Relaxed crystal structures

Li2GeI4 (Fmm2), relaxed in r2SCAN:
{"group": "Fmm2", "cell": {"a": 8.55, "b": 12.214, "c": 8.624}, "sites": [["Li", "8b", 0.25, 0.25, 0], ["Ge", "4a", 0, 0, 0.2239], ["I", "8c", 0, 0.2456, 0.2506], ["I", "8d", 0.2443, 0, 0.0132]]}

LiGeI3 (Cm), relaxed in r2SCAN:
{"group": "Cm", "cell": {"a": 14.466, "b": 4.258, "c": 6.164, "beta": 116.18}, "sites": [["Li", "2a", 0.328, 0, 0.328], ["Ge", "2a", -0.0059, 0, 0.9697], ["I", "2a", 0.984, 0, 0.5095], ["I", "2a", 0.3335, 0, 0.8391], ["I", "2a", 0.6611, 0, 0.1621]]}

Li2GeBr4 (Fmm2), relaxed in r2SCAN:
{"group": "Fmm2", "cell": {"a": 7.907, "b": 11.27, "c": 7.942}, "sites": [["Li", "8b", 0.25, 0.25, 0], ["Ge", "4a", 0, 0, 0.2315], ["Br", "8c", 0, 0.2482, 0.248], ["Br", "8d", 0.2394, 0, 0.0147]]}

Li4Ge2I7Br (Pm), relaxed in r2SCAN:
{"group": "Pm", "cell": {"a": 8.551, "b": 8.457, "c": 7.413, "beta": 125.08}, "sites": [["Li", "2c", 0.5, 0.2397, 0.5], ["Li", "2c", 0.0415, 0.2368, 0.4978], ["Ge", "1a", 0.0374, 0, -0.011], ["Ge", "1b", 0.5522, 0.5, 0.018], ["I", "2c", 0.2571, 0.2442, -0.0026], ["I", "2c", 0.7558, 0.2513, 0.0005], ["Br", "1a", 0.2606, 0, 0.4807], ["I", "1a", 0.7762, 0, 0.5121], ["I", "1b", 0.7646, 0.5, 0.4905], ["I", "1b", 0.2695, 0.5, 0.502]]}

Li4Ge2I7Br (Pm), no spin, relaxed in r2SCAN:
{"group": "Pm", "cell": {"a": 7.409, "b": 8.464, "c": 7.427, "beta": 109.54}, "sites": [["Li", "2c", 0, 0.254, 0], ["Li", "2c", 0.4578, 0.2688, 0.4592], ["Ge", "1a", 0.4744, 0, 0.9564], ["Ge", "1b", 0.9604, 0.5, 0.4704], ["I", "1a", 0.2419, 0, 0.2392], ["I", "1a", 0.7382, 0, 0.7467], ["I", "1b", 0.7439, 0.5, 0.7316], ["I", "2c", 0.2544, 0.2486, 0.7523], ["I", "2c", 0.7489, 0.2558, 0.2517], ["Br", "1b", 0.2274, 0.5, 0.2463]]}

Li2HgGeSe4 (Pmn21), relaxed in r2SCAN:
{"group": "Pmn2_1", "cell": {"a": 8.182, "b": 7.163, "c": 6.785}, "sites": [["Li", "4b", 0.2468, 0.1752, 0], ["Hg", "2a", 0, 0.3523, 0.4972], ["Ge", "2a", 0, 0.6729, 0.9965], ["Se", "2a", 0, 0.3591, 0.8927], ["Se", "2a", 0, 0.6943, 0.3446], ["Se", "4b", 0.2306, 0.8362, 0.8751]]}

Li2GeI4 (Cmcm), no spin, relaxed in r2SCAN:
{"group": "Cmcm", "cell": {"a": 8.563, "b": 8.671, "c": 12.197}, "sites": [["Li", "8e", 0.2523, 0, 0], ["Ge", "4c", 0, 0.2198, 0.25], ["I", "8f", 0, 0.2476, 0.4959], ["I", "8g", 0.2456, 0.0138, 0.25]]}

Li2GeI4 (Imma), relaxed in r2SCAN:
{"group": "Imma", "cell": {"a": 8.61, "b": 8.726, "c": 12.396}, "sites": [["Li", "4e", 0, 0.25, 0.1422], ["Li", "4d", 0.25, 0.25, 0.75], ["Ge", "4b", 0, 0, 0.5], ["I", "8h", 0, 0.9843, 0.2578], ["I", "8i", 0.2554, 0.25, 0.9967]]}

Li2GeI4 (P-3m1), relaxed in r2SCAN:
{"group": "P-3m1", "cell": {"a": 4.45, "c": 14.391}, "sites": [["Li", "2d", "1/3", "2/3", 0.4295], ["Ge", "1a", 0, 0, 0], ["I", "2d", "1/3", "2/3", 0.1154], ["I", "2d", "1/3", "2/3", 0.6259]]}

Li2GeI4 (Pnma), relaxed in r2SCAN:
{"group": "Pnma", "cell": {"a": 15.139, "b": 8.553, "c": 7.249}, "sites": [["Li", "4a", 0, 0, 0], ["Li", "4c", 0.0884, 0.25, 0.4354], ["Ge", "4c", 0.2712, 0.25, 0.9961], ["I", "4c", 0.0873, 0.25, 0.8086], ["I", "4c", 0.4265, 0.25, 0.2415], ["I", "8d", 0.168, 0.9929, 0.2595]]}
